Relaxed structures from a DFT study of these cases:
- an In vacancy with added H near the interface of amorphous Al2O3 on amorphous In3GaZn2O8
- an In vacancy near the interface of amorphous Al2O3 on amorphous In3GaZn2O8

They can include metastable forms and reference structures, such as a clean host or a free molecule. Learned potentials proposed many of the starting structures, and made any amorphous part.

A periodic cell (Al52Ga10In29O158Zn20, charge +1), relaxed in r2SCAN:
269
Lattice="11 0 0 0 11 0 0 0 26.1985" pbc="T T T"
O 7.532 9.493 0.247
O 0.319 10.081 0.21
In 8.231 3.542 0.391
O 5.526 7.162 0.613
In 2.539 3.76 0.665
Zn 6.956 0.266 0.833
Zn 3.581 0.37 0.782
O 9.207 5.207 1.005
Ga 5.711 5.276 1.063
In 3.456 7.476 1.121
In 9.396 9.143 1.067
O 5.952 3.214 1.168
O 1.31 7.752 1.165
O 3.835 5.234 1.442
In 0.078 6.046 1.405
Zn 0.035 2.409 1.647
O 9.161 2.265 1.705
O 3.26 9.705 1.747
O 3.272 2.057 1.934
Zn 1.324 9.751 1.966
O 1.017 3.979 2.28
O 5.85 0.16 2.433
O 9.446 7.515 2.376
O 8.836 10.57 2.54
O 0.851 0.792 2.603
Zn 8.447 5.767 2.708
In 5.305 2.158 2.825
O 6.515 5.655 2.766
O 3.935 7.295 3.178
Zn 4.093 5.22 3.446
Ga 2.323 1.557 3.5
Zn 8.847 2.783 3.512
Ga 10.277 0.095 3.557
O 0.572 6.521 3.6
O 0.222 9.451 3.623
In 4.263 9.497 3.578
O 7.145 2.031 3.965
O 9.427 4.547 4.021
Ga 10.209 7.75 4.073
In 7.243 10.754 4.123
O 6.138 8.981 4.225
O 3.602 0.441 4.287
O 4.698 3.569 4.251
In 0.637 4.453 4.327
Zn 2.308 7.144 4.304
In 6.383 6.933 4.543
O 10.065 1.59 4.582
O 2.622 5.304 4.843
O 1.768 2.599 4.922
O 8.531 7.16 4.953
O 2.882 8.788 5.194
Zn 1.124 9.546 5.389
O 8.938 10.237 5.425
In 6.312 2.95 5.66
O 6.839 5.072 5.757
O 10.84 8.11 5.875
O 6.415 0.546 6.02
Zn 4.352 0.536 6.07
In 8.956 5.064 6.05
O 4.976 6.933 6.106
In 3.16 3.901 6.203
O 0.102 4.88 6.33
In 9.159 1.091 6.404
Zn 1.133 1.649 6.558
O 4.543 2.394 6.666
In 8.889 8.461 6.716
O 8.129 3.016 6.774
O 1.113 10.718 6.879
Zn 0.383 6.613 7.083
In 3.836 8.303 7.073
Zn 5.76 5.64 7.291
O 10.543 2.071 7.566
O 9.353 6.499 7.64
O 4.312 10.311 7.616
O 7.141 8.777 7.714
O 2.144 2.835 7.773
O 1.752 7.835 7.89
In 6.442 10.778 8.018
O 4.177 4.738 8.074
O 8.436 0.476 8.338
Ga 0.969 9.552 8.265
In 4.07 2.631 8.751
In 8.055 2.561 8.829
O 10.214 9.259 8.857
O 6.084 1.824 8.963
In 0.441 3.116 9.091
O 6.586 5.812 9.051
O 4.369 7.919 9.14
Zn 8.613 5.655 9.209
In 6.575 7.965 9.552
O 9.406 3.933 9.696
Zn 2.24 7.564 9.851
O 1.889 9.731 9.88
In 4.052 10.024 9.923
O 3.498 1.072 10.027
In 9.428 0.052 10.131
In 4.614 5.521 10.075
O 6.159 10.003 10.094
O 10.959 1.408 10.361
O 1.884 3.799 10.412
O 8.525 7.266 10.391
Ga 10.164 8.103 10.355
Zn 1.686 0.624 10.615
O 0.474 6.913 10.606
O 4.69 3.465 10.727
O 8.075 1.634 10.87
Zn 6.021 1.826 10.937
O 3.092 6.436 11.11
O 6.042 6.751 11.428
O 9.951 9.571 11.55
Ga 3.101 2.952 11.647
In 1.433 5.386 11.847
In 9.318 2.945 11.862
Zn 8.003 6.389 12.069
O 3.765 9.781 12.106
O 2.193 1.467 12.329
O 5.344 7.684 12.28
O 10.911 4.024 12.46
O 8.053 4.572 12.563
O 5.429 1.414 12.707
O 2.976 4.258 12.931
Zn 5.204 10.555 13.017
O 10.072 1.421 13.289
O 8.476 7.809 13.344
Ga 9.846 9.087 13.317
In 2.303 9.53 13.428
Ga 0.897 1.534 13.594
O 5.26 7.097 13.573
O 0.575 8.391 13.719
Zn 4.306 5.233 13.786
O 0.913 5.747 14.043
Ga 5.917 2.289 14.213
O 5.811 4.112 14.248
Al 0.005 4.278 14.188
Al 7.656 4.328 14.269
O 7.751 2.513 14.476
O 1.347 10.985 14.519
In 6.914 8.186 14.619
O 6.204 10.172 14.593
O 0.919 2.913 14.792
O 9.44 10.012 14.85
O 9.449 4.593 15.006
Al 0.694 7.148 14.996
In 9.18 1.142 15.201
O 7.316 5.849 15.375
O 3.006 9.188 15.45
O 5.248 1.556 15.822
O 4.016 5.828 15.813
O 10.143 7.31 15.845
Al 8.983 5.989 16.046
O 5.527 7.665 16.129
O 1.91 6.902 16.219
Al 3.619 7.63 16.154
Al 1.843 10.465 16.192
Al 6.109 10.998 16.18
Al 9.699 9.02 16.314
O 2.964 3.496 16.408
Al 5.741 5.814 16.413
Al 1.257 2.642 16.56
Al 2.375 5.16 16.635
O 8.021 8.49 16.61
O 7.764 0.401 16.703
O 10.38 2.049 16.724
O 2.056 1.086 16.824
Al 4.51 2.833 16.916
O 0.298 9.684 16.884
O 0.593 4.337 17.033
O 5.721 4.156 17.191
Al 9.773 3.562 17.433
O 5.452 9.863 17.383
Al 6.536 8.285 17.549
O 8.87 5.135 17.569
O 8.019 2.863 17.842
O 6.606 6.374 18
O 3.797 7.782 17.966
Al 7.233 4.429 18.148
O 2.594 10.198 18.102
Al 7.883 1.187 18.303
O 4.231 1.958 18.403
O 2.52 5.333 18.411
Al 4.105 9.439 18.439
Al 0.808 9.614 18.628
Al 2.536 1.102 18.662
O 1.42 2.568 18.722
Al 2.645 6.952 19.021
Al 1.09 4.384 19.058
O 6.475 0.571 19.186
O 10.197 3.487 19.205
O 1.288 8.018 19.181
O 10.109 9.102 19.229
O 9.321 0.851 19.309
O 6.793 8.549 19.282
O 0.016 5.767 19.445
O 0.818 0.203 19.501
Al 10.88 1.832 19.492
Al 7.18 6.798 19.724
O 7.477 4.742 19.896
Al 10.627 7.454 19.918
Al 5.069 1.538 19.953
Al 9.415 5.044 19.972
O 8.894 6.819 20.044
O 4.514 9.371 20.187
Al 6.363 10.004 20.346
Al 9.439 10.346 20.255
O 3.341 0.861 20.354
O 3.393 6.789 20.592
O 1.816 4.311 20.88
O 5.892 6.399 20.892
O 5.873 2.846 20.957
O 7.955 10.23 21.106
O 0.437 1.898 21.226
Al 6.091 4.643 21.344
Al 0.942 0.19 21.436
O 5.538 0.386 21.402
Al 4.799 7.768 21.359
O 2.062 9.833 21.541
Al 3.771 10.504 21.508
O 9.811 4.647 21.646
O 0.12 7.445 21.629
Al 2.902 5.491 21.67
O 10.405 10.398 21.706
O 6.15 8.803 21.991
Al 1.331 3.099 22.076
O 4.324 4.575 22.221
Al 6.466 1.704 22.311
Al 1.671 8.166 22.405
Al 0.072 5.771 22.544
O 3.586 8.296 22.61
O 8.13 2.297 22.691
Al 7.531 9.59 22.698
O 7.146 4.861 22.838
O 1.845 6.307 22.82
O 2.725 2.409 22.99
Al 8.778 4.092 22.981
O 0.608 4.043 23.332
O 3.948 10.928 23.311
O 0.973 0.426 23.416
Al 10.434 10.022 23.422
Al 4.094 3.399 23.528
O 8.962 8.915 23.485
O 6.995 0.099 23.591
O 5.545 2.398 23.695
O 9.782 5.896 23.784
Al 2.603 0.863 23.883
O 0.72 8.822 23.865
O 4.968 6.455 24.045
Al 6.508 5.773 24.242
Al 4.102 7.916 24.236
Al 8.492 1.501 24.267
Al 9.208 7.39 24.435
Al 5.374 10.816 24.378
O 9.796 0.333 24.564
O 9.306 3.363 24.601
O 5.342 9.108 24.834
O 7.508 7.128 24.85
Al 0.037 3.85 24.97
O 3.958 3.395 25.308
Al 0.485 0.618 25.374
O 2.775 8.048 25.361
O 2.304 0.622 25.559
Al 5.643 2.6 25.61
O 6.539 4.611 25.578
Al 0.983 8.419 25.633
O 7.419 1.8 25.664
O 5.146 0.783 25.848
O 10.233 7.776 25.806
Al 6.508 8.224 25.844
O 0.416 2.336 25.875
O 0.985 4.96 25.968

A periodic cell (Al52Ga10In29O158Zn20, net moment 1 μB), relaxed in r2SCAN:
269
Lattice="11 0 0 0 11 0 0 0 26.1985" pbc="T T T"
O 0.36 10.136 0.202
In 8.295 3.515 0.305
O 7.521 9.458 0.252
In 2.529 3.758 0.622
O 5.571 7.117 0.628
Zn 6.903 0.216 0.844
Zn 3.561 0.389 0.781
O 9.246 5.192 0.996
Ga 5.724 5.227 1.068
In 3.491 7.468 1.108
In 9.398 9.177 1.087
O 5.942 3.183 1.166
O 1.344 7.786 1.181
O 3.843 5.218 1.437
In 0.098 6.081 1.413
Zn 0.031 2.464 1.593
O 9.158 2.275 1.7
O 3.275 9.718 1.74
O 3.276 2.073 1.937
Zn 1.334 9.772 1.957
O 1.028 3.994 2.288
O 9.43 7.526 2.391
O 5.835 0.152 2.465
O 8.824 10.59 2.547
O 0.846 0.829 2.578
Zn 8.448 5.76 2.674
In 5.3 2.161 2.834
O 6.521 5.624 2.787
O 3.942 7.3 3.175
Zn 4.076 5.216 3.431
Ga 10.289 0.14 3.517
Ga 2.311 1.585 3.49
Zn 8.831 2.802 3.496
O 0.57 6.544 3.606
O 0.212 9.481 3.62
In 4.268 9.512 3.574
O 7.139 2.039 3.974
O 9.416 4.559 4.025
Ga 10.195 7.763 4.082
In 7.241 10.756 4.143
O 6.139 8.977 4.223
O 3.569 0.447 4.291
O 4.692 3.577 4.261
In 0.628 4.469 4.324
Zn 2.312 7.16 4.299
O 10.053 1.605 4.573
In 6.378 6.93 4.552
O 2.62 5.319 4.841
O 1.76 2.616 4.921
O 8.525 7.167 4.976
O 2.884 8.799 5.198
Zn 1.124 9.561 5.379
O 8.915 10.247 5.454
In 6.301 2.959 5.667
O 6.824 5.086 5.806
O 10.838 8.124 5.879
O 6.376 0.551 6.013
Zn 4.32 0.541 6.072
In 8.948 5.08 6.053
O 4.984 6.964 6.14
In 3.158 3.914 6.2
O 0.091 4.908 6.327
In 9.168 1.106 6.401
Zn 1.137 1.66 6.556
O 4.531 2.399 6.67
In 8.891 8.477 6.732
O 8.119 3.017 6.772
O 1.108 10.729 6.876
Zn 0.375 6.629 7.097
In 3.827 8.325 7.097
Zn 5.753 5.672 7.335
O 10.545 2.097 7.55
O 4.294 10.327 7.636
O 9.321 6.502 7.66
O 7.125 8.797 7.697
O 2.136 2.85 7.766
O 1.756 7.846 7.899
In 6.423 10.801 8.01
O 4.171 4.75 8.068
O 8.423 0.494 8.331
Ga 0.963 9.565 8.264
In 4.047 2.63 8.75
In 8.033 2.567 8.831
O 10.198 9.25 8.823
O 6.065 1.837 8.979
In 0.425 3.116 9.101
Zn 8.591 5.665 9.238
O 6.514 5.885 9.161
O 4.383 7.941 9.187
In 6.572 8.013 9.539
O 9.371 3.94 9.685
Zn 2.19 7.61 9.889
O 1.883 9.726 9.883
O 3.47 1.083 10.036
In 4.066 10.046 9.989
In 9.382 0.054 10.131
In 4.537 5.531 10.079
O 6.194 10.022 10.082
O 10.927 1.399 10.339
O 1.884 3.824 10.38
O 8.476 7.288 10.399
Ga 10.135 8.124 10.35
Zn 1.651 0.597 10.645
O 0.412 6.883 10.551
O 4.663 3.49 10.698
O 8.031 1.637 10.879
Zn 6.007 1.928 10.977
O 3.058 6.469 11.123
O 9.928 9.593 11.516
Ga 3.086 2.94 11.646
In 1.38 5.381 11.832
O 5.986 6.638 11.821
In 9.295 2.893 11.896
Zn 8.136 6.399 12.114
O 3.904 9.777 12.125
O 2.153 1.478 12.306
O 10.9 3.961 12.424
O 8.038 4.576 12.529
O 5.331 1.619 12.757
O 2.957 4.247 12.896
O 5.536 6.927 13.037
Zn 5.193 10.744 13.059
O 10.057 1.383 13.311
O 8.488 7.893 13.267
Ga 9.912 9.124 13.317
Ga 0.902 1.434 13.62
O 0.57 8.405 13.633
In 2.515 9.316 13.561
Zn 3.78 5.655 13.766
O 0.876 5.679 13.986
Al 0.027 4.199 14.161
O 2.956 7.379 14.176
Ga 5.832 2.473 14.291
Al 7.73 4.362 14.261
O 7.698 2.548 14.414
O 5.808 4.329 14.427
O 1.412 10.899 14.476
In 7.016 8.258 14.627
O 6.227 10.222 14.565
O 0.922 2.842 14.797
Al 0.948 7.144 14.875
O 9.428 10.014 14.857
O 9.49 4.527 14.971
In 9.119 1.147 15.213
O 7.461 5.89 15.296
O 10.243 7.303 15.723
O 3.073 9.344 15.722
O 5.21 1.578 15.831
O 3.92 5.706 15.852
O 5.542 7.504 15.91
Al 5.698 5.546 15.957
Al 9.115 5.978 16.001
Al 3.533 7.572 15.977
Al 1.799 10.474 16.197
Al 6.079 10.997 16.172
Al 9.749 8.953 16.273
O 1.814 6.832 16.392
O 2.909 3.434 16.468
Al 1.214 2.608 16.583
O 8.043 8.451 16.588
O 7.717 0.447 16.698
O 10.331 2.038 16.731
Al 2.354 5.121 16.709
O 1.983 1.054 16.888
O 0.286 9.682 16.92
Al 4.473 2.826 16.965
O 5.721 4.131 17.147
O 0.565 4.279 17.101
O 5.486 9.774 17.311
Al 9.75 3.546 17.485
O 8.908 5.138 17.526
Al 6.5 8.12 17.476
O 7.99 2.897 17.863
O 3.845 7.728 17.883
O 6.67 6.35 18.015
Al 7.219 4.526 18.1
Al 7.854 1.214 18.306
Al 4.102 9.387 18.34
O 2.59 10.211 18.261
O 4.194 1.924 18.431
O 2.524 5.262 18.477
Al 2.503 1.065 18.712
Al 0.823 9.584 18.661
O 1.385 2.526 18.799
Al 2.671 6.931 18.937
Al 1.079 4.348 19.096
O 6.444 0.556 19.175
O 1.298 7.973 19.193
O 6.789 8.532 19.227
O 9.281 0.846 19.328
O 10.154 3.462 19.27
O 10.128 9.065 19.273
Al 10.847 1.814 19.547
O 0.003 5.72 19.517
O 0.752 0.172 19.567
Al 7.2 6.814 19.707
O 7.486 4.713 19.898
Al 10.643 7.422 19.944
Al 5.037 1.503 19.956
Al 9.395 5.024 20.041
O 8.899 6.804 20.103
O 4.522 9.361 20.144
Al 6.367 9.973 20.288
Al 9.454 10.332 20.257
O 3.317 0.865 20.423
O 3.417 6.778 20.535
O 5.861 2.825 20.936
O 1.829 4.28 20.892
O 5.913 6.389 20.882
O 7.952 10.186 21.086
O 0.408 1.885 21.286
Al 6.101 4.637 21.295
Al 4.801 7.76 21.284
O 5.54 0.35 21.412
Al 0.927 0.173 21.46
Al 3.763 10.458 21.502
Al 2.931 5.479 21.612
O 2.049 9.812 21.569
O 9.757 4.657 21.749
O 0.132 7.42 21.659
O 10.383 10.393 21.746
O 6.151 8.759 21.97
Al 1.366 3.072 22.087
O 4.344 4.561 22.195
Al 6.407 1.698 22.262
Al 1.688 8.141 22.402
Al 0.138 5.752 22.571
O 3.62 8.276 22.584
O 8.101 2.144 22.694
Al 7.551 9.497 22.658
O 7.138 4.773 22.822
O 1.919 6.305 22.791
Al 8.697 3.872 22.917
O 2.762 2.38 22.982
O 0.688 4.053 23.324
O 3.943 10.883 23.331
Al 10.452 9.981 23.445
O 0.975 0.411 23.457
Al 4.11 3.396 23.513
O 8.983 8.857 23.485
O 7.015 10.973 23.642
O 5.552 2.362 23.687
Al 2.617 0.856 23.89
O 0.744 8.798 23.881
O 10.12 5.948 24.002
O 4.999 6.398 24.087
Al 8.331 1.216 24.238
Al 6.543 5.71 24.232
Al 4.115 7.855 24.208
Al 5.362 10.736 24.388
Al 9.288 7.37 24.481
O 9.778 0.279 24.578
O 9.276 3.488 24.561
O 7.569 7.057 24.839
O 5.356 9.035 24.832
Al 10.972 4.075 24.915
O 3.982 3.392 25.295
Al 0.469 0.702 25.354
O 2.802 8.036 25.357
O 2.298 0.746 25.578
Al 5.649 2.577 25.608
O 6.562 4.558 25.578
Al 1.011 8.447 25.648
O 7.417 1.751 25.66
O 5.148 0.739 25.843
O 0.351 2.444 25.824
Al 6.541 8.157 25.825
O 10.242 7.847 25.875
O 1.034 5.028 25.988

A periodic cell (Al52Ga10In29O158Zn20, charge -1), relaxed in r2SCAN:
269
Lattice="11 0 0 0 11 0 0 0 26.1985" pbc="T T T"
O 7.528 9.46 0.246
O 0.37 10.134 0.201
In 8.305 3.52 0.302
In 2.536 3.757 0.622
O 5.577 7.121 0.631
Zn 3.569 0.386 0.782
Zn 6.921 0.219 0.855
O 9.25 5.198 0.996
Ga 5.729 5.226 1.069
In 3.494 7.467 1.107
In 9.398 9.167 1.096
O 5.94 3.177 1.163
O 1.343 7.78 1.178
O 3.846 5.219 1.43
In 0.105 6.071 1.424
Zn 0.034 2.465 1.596
O 9.16 2.282 1.704
O 3.274 9.717 1.742
O 3.273 2.072 1.932
Zn 1.333 9.765 1.964
O 1.024 4.005 2.281
O 9.419 7.526 2.403
O 5.841 0.153 2.462
O 8.819 10.591 2.543
O 0.846 0.832 2.576
Zn 8.453 5.752 2.684
In 5.301 2.158 2.839
O 6.525 5.621 2.779
O 3.929 7.296 3.17
Zn 4.075 5.217 3.432
Ga 10.29 0.139 3.51
Ga 2.315 1.583 3.494
Zn 8.821 2.791 3.507
O 0.553 6.546 3.61
O 0.205 9.481 3.619
In 4.255 9.502 3.587
O 7.13 2.033 3.986
O 9.412 4.55 4.027
Ga 10.172 7.763 4.104
O 6.133 8.969 4.215
In 7.234 10.751 4.163
O 3.583 0.451 4.284
O 4.695 3.581 4.25
In 0.624 4.465 4.327
Zn 2.298 7.158 4.303
O 10.031 1.584 4.578
In 6.38 6.92 4.553
O 2.613 5.315 4.827
O 1.754 2.615 4.914
O 8.509 7.165 4.991
O 2.87 8.795 5.193
Zn 1.106 9.548 5.394
O 8.887 10.219 5.482
In 6.291 2.958 5.684
O 6.821 5.082 5.798
O 10.81 8.127 5.888
O 6.384 0.543 6.036
Zn 4.326 0.534 6.08
In 8.945 5.058 6.069
O 4.964 6.949 6.114
In 3.151 3.94 6.217
O 0.093 4.908 6.319
In 9.152 1.085 6.418
Zn 1.14 1.662 6.56
O 4.51 2.398 6.657
O 8.112 3.013 6.777
In 8.856 8.456 6.792
O 1.093 10.73 6.876
Zn 0.358 6.628 7.107
In 3.823 8.302 7.105
Zn 5.779 5.712 7.344
O 10.538 2.103 7.525
O 4.302 10.298 7.601
O 9.332 6.479 7.662
O 2.116 2.878 7.758
O 7.124 8.756 7.833
O 1.741 7.848 7.881
In 6.423 10.766 8.04
O 4.18 4.757 8.053
O 8.416 0.497 8.349
Ga 0.944 9.567 8.269
In 4.025 2.632 8.747
In 8.017 2.572 8.848
O 10.179 9.253 8.831
O 6.053 1.855 8.969
In 0.394 3.114 9.095
O 6.532 5.895 9.132
O 4.348 7.937 9.196
Zn 8.568 5.674 9.258
O 9.364 3.938 9.686
In 6.536 8.016 9.752
O 3.429 1.034 9.92
Zn 2.188 7.62 9.883
O 1.848 9.709 9.886
In 4.035 10.034 9.966
In 4.563 5.528 10.073
O 6.152 10.096 10.115
In 9.386 0.058 10.152
O 10.941 1.384 10.32
O 1.818 3.871 10.369
O 8.51 7.268 10.419
Ga 10.124 8.128 10.364
O 0.407 6.898 10.536
Zn 1.672 0.609 10.646
O 4.59 3.455 10.695
O 8.033 1.632 10.884
Zn 5.961 1.869 10.953
O 3.001 6.446 11.114
O 9.951 9.592 11.547
Ga 3.014 3.059 11.672
In 1.275 5.403 11.824
In 9.272 2.887 11.934
O 6.186 7.402 11.923
O 5.592 6.024 11.957
O 3.82 9.882 12.085
Zn 7.988 6.451 12.154
O 2.171 1.541 12.284
O 10.927 3.883 12.468
O 8.136 4.609 12.576
O 5.391 1.562 12.748
O 2.908 4.362 12.922
Zn 5.219 10.677 13.01
Zn 3.948 5.945 13.082
O 10.087 1.336 13.299
Ga 9.971 9.145 13.348
O 8.619 7.852 13.386
Ga 0.928 1.449 13.602
In 2.57 9.272 13.584
O 0.622 8.399 13.737
O 0.756 5.743 13.965
O 3.489 7.48 14.04
Al 0.032 4.197 14.193
Ga 5.884 2.424 14.266
Al 7.759 4.335 14.27
O 7.76 2.508 14.37
O 5.876 4.261 14.439
O 1.445 10.903 14.443
O 6.255 10.231 14.547
In 7.074 8.294 14.629
O 0.931 2.836 14.814
O 9.461 10.019 14.893
Al 0.736 7.122 14.972
O 9.507 4.481 15.072
In 9.166 1.143 15.212
O 7.47 5.866 15.302
O 3.052 9.308 15.731
O 5.244 1.569 15.825
Al 5.69 5.484 15.869
O 3.971 5.718 15.933
O 10.183 7.303 15.861
Al 3.631 7.536 15.879
O 5.617 7.506 15.893
Al 9.075 5.953 16.057
O 1.87 6.837 16.248
Al 1.796 10.469 16.158
Al 6.106 10.993 16.162
Al 9.722 8.993 16.343
O 2.927 3.422 16.474
Al 1.239 2.607 16.596
O 8.028 8.505 16.626
O 7.742 0.447 16.695
Al 2.442 5.136 16.657
O 10.354 2.017 16.758
O 2.002 1.037 16.877
Al 4.503 2.824 16.946
O 0.297 9.692 16.924
O 5.746 4.123 17.146
O 0.568 4.278 17.098
O 5.495 9.786 17.305
Al 9.761 3.547 17.463
Al 6.489 8.105 17.478
O 8.918 5.145 17.594
O 8.003 2.905 17.853
O 3.883 7.732 17.869
Al 7.215 4.535 18.115
O 6.7 6.359 18.057
Al 7.87 1.222 18.295
Al 4.113 9.389 18.32
O 2.608 10.217 18.289
O 4.215 1.923 18.418
O 2.515 5.289 18.44
Al 2.53 1.068 18.693
Al 0.852 9.588 18.655
O 1.405 2.524 18.779
Al 2.712 6.942 18.918
Al 1.083 4.359 19.048
O 6.462 0.571 19.175
O 1.317 7.965 19.166
O 6.793 8.547 19.234
O 9.29 0.848 19.325
O 10.172 3.46 19.258
O 10.143 9.064 19.258
Al 10.861 1.816 19.526
O 0.011 5.722 19.512
O 0.752 0.17 19.566
Al 7.217 6.841 19.723
Al 5.052 1.514 19.946
O 7.494 4.697 19.918
Al 10.659 7.421 19.93
Al 9.401 5.021 20.017
O 8.914 6.809 20.115
O 4.533 9.372 20.144
Al 9.469 10.333 20.247
Al 6.377 9.989 20.278
O 3.329 0.883 20.419
O 3.439 6.78 20.524
O 5.863 2.834 20.938
O 1.848 4.282 20.869
O 5.934 6.403 20.901
O 7.966 10.187 21.081
O 0.423 1.888 21.273
Al 6.121 4.646 21.292
Al 4.813 7.772 21.279
Al 0.936 0.176 21.447
O 5.553 0.36 21.409
Al 3.776 10.474 21.488
Al 2.942 5.482 21.596
O 0.149 7.432 21.645
O 2.064 9.819 21.567
O 9.768 4.657 21.734
O 10.394 10.392 21.74
O 6.154 8.771 21.983
Al 1.38 3.08 22.066
O 4.354 4.57 22.195
Al 6.414 1.71 22.258
Al 1.7 8.143 22.397
Al 0.142 5.756 22.552
O 3.625 8.265 22.584
O 8.109 2.149 22.696
Al 7.562 9.504 22.652
O 7.15 4.774 22.828
O 1.924 6.301 22.776
Al 8.712 3.878 22.911
O 2.769 2.385 22.977
O 0.695 4.051 23.311
O 3.953 10.886 23.322
Al 10.464 9.985 23.439
O 0.982 0.411 23.455
Al 4.117 3.402 23.509
O 8.993 8.863 23.48
O 7.024 10.974 23.643
O 5.559 2.367 23.687
Al 2.625 0.858 23.883
O 0.752 8.798 23.878
O 10.123 5.962 23.98
O 5.004 6.393 24.104
Al 8.336 1.213 24.236
Al 6.552 5.711 24.235
Al 4.12 7.851 24.209
Al 5.369 10.734 24.384
Al 9.293 7.377 24.474
O 9.787 0.281 24.574
O 9.289 3.498 24.558
O 7.575 7.063 24.836
O 5.356 9.035 24.834
Al 10.99 4.064 24.907
O 3.988 3.393 25.291
Al 0.48 0.698 25.352
O 2.805 8.033 25.356
O 2.31 0.743 25.571
Al 5.653 2.572 25.609
O 6.573 4.562 25.583
Al 1.012 8.446 25.648
O 7.427 1.753 25.659
O 5.155 0.737 25.838
O 0.359 2.439 25.823
Al 6.544 8.159 25.824
O 10.243 7.851 25.871
O 1.04 5.025 25.981
